Relaxed surfaces of Ta4N5 (I4/m)

Miller indices refer to the conventional cell with roughly a = 6.9 Å, c = 4.3 Å. A slab's termination, or an adsorbate's site, needn't be the most stable one. Unless it was free, the lattice is the bulk crystal's, which may come from another functional.

A (100) slab with F added as an adsorbate (FN60Ta48), relaxed in r2SCAN with the first 54 atoms held:
109
Lattice="8.5343 0 0 0 13.7239 0 0 0 25.1929" pbc="T T F"
N 0 0.2 6.357
N 4.267 0.2 6.357
N 2.134 8.939 6.773
N 6.401 8.939 6.773
N 2.134 2.222 6.877
N 6.401 2.222 6.877
Ta 0 2.017 7.026
Ta 4.267 2.017 7.026
Ta 0 8.941 7.1
Ta 4.267 8.941 7.1
N 0 4.191 7.344
N 4.267 4.191 7.344
N 0 10.92 7.452
N 4.267 10.92 7.452
Ta 2.134 4.092 7.825
Ta 6.401 4.092 7.825
Ta 2.134 10.829 7.792
Ta 6.401 10.829 7.792
Ta 0 12.951 7.927
Ta 4.267 12.951 7.927
N 2.134 6.211 8.187
N 6.401 6.211 8.187
Ta 0 6.036 8.267
Ta 4.267 6.036 8.267
N 2.134 12.98 8.352
N 6.401 12.98 8.352
N 0 1.238 8.913
N 4.267 1.238 8.913
Ta 2.134 8.249 8.89
Ta 6.401 8.249 8.89
Ta 2.134 1.452 8.969
Ta 6.401 1.452 8.969
N 0 8.239 8.993
N 4.267 8.239 8.993
N 2.134 3.423 9.659
N 6.401 3.423 9.659
N 2.134 10.288 9.676
N 6.401 10.288 9.676
Ta 2.134 5.43 10.349
Ta 6.401 5.43 10.349
N 0 5.585 10.286
N 4.267 5.585 10.286
N 0 12.443 10.273
N 4.267 12.443 10.273
Ta 2.134 12.296 10.396
Ta 6.401 12.296 10.396
N 2.134 0.581 11.037
N 6.401 0.581 11.037
N 2.134 7.463 10.979
N 6.401 7.463 10.979
Ta 0 0.755 11.096
Ta 4.267 0.755 11.096
Ta 0 7.635 11.072
Ta 4.267 7.635 11.072
Ta 2.134 2.673 11.594
Ta 6.401 2.674 11.588
N 0 2.852 11.649
N 4.267 2.852 11.649
Ta 2.134 9.511 11.58
Ta 6.401 9.514 11.618
N 0.003 9.694 11.704
N 4.264 9.694 11.704
Ta 0.004 4.841 12.283
Ta 4.263 4.841 12.283
Ta 4.281 11.708 12.342
Ta 8.521 11.708 12.342
N 2.134 4.709 12.42
N 6.401 4.707 12.419
N 2.134 11.605 12.411
N 6.401 11.578 12.412
N 4.277 0.008 13.03
N 8.525 0.008 13.03
N 0.007 6.859 13.008
N 4.261 6.859 13.008
Ta 0 1.98 13.711
Ta 4.267 1.98 13.711
N 6.401 8.919 13.696
N 2.134 2.178 13.772
N 6.401 2.185 13.775
Ta 4.273 8.89 13.79
Ta 8.529 8.89 13.79
N 2.134 8.981 13.769
N 0.01 4.161 14.331
N 4.257 4.161 14.331
Ta 6.401 11.121 14.425
Ta 2.134 11.173 14.396
N 0.001 10.927 14.492
N 4.266 10.927 14.492
Ta 6.401 4.205 14.74
Ta 2.134 4.216 14.776
Ta 4.285 6.32 14.884
Ta 8.516 6.32 14.884
Ta 4.272 13.059 14.86
Ta 8.53 13.059 14.86
N 6.401 6.236 15.213
N 2.134 6.204 15.291
N 2.134 13.009 15.285
N 6.401 12.965 15.336
Ta 2.134 8.174 15.616
Ta 6.401 8.202 15.584
Ta 2.134 1.419 15.656
Ta 6.401 1.424 15.663
N 4.27 1.212 15.801
N 8.531 1.212 15.801
N 4.272 8.18 15.918
N 8.53 8.18 15.918
N 2.134 3.229 16.335
N 6.401 3.236 16.318
F 2.134 10.167 16.291
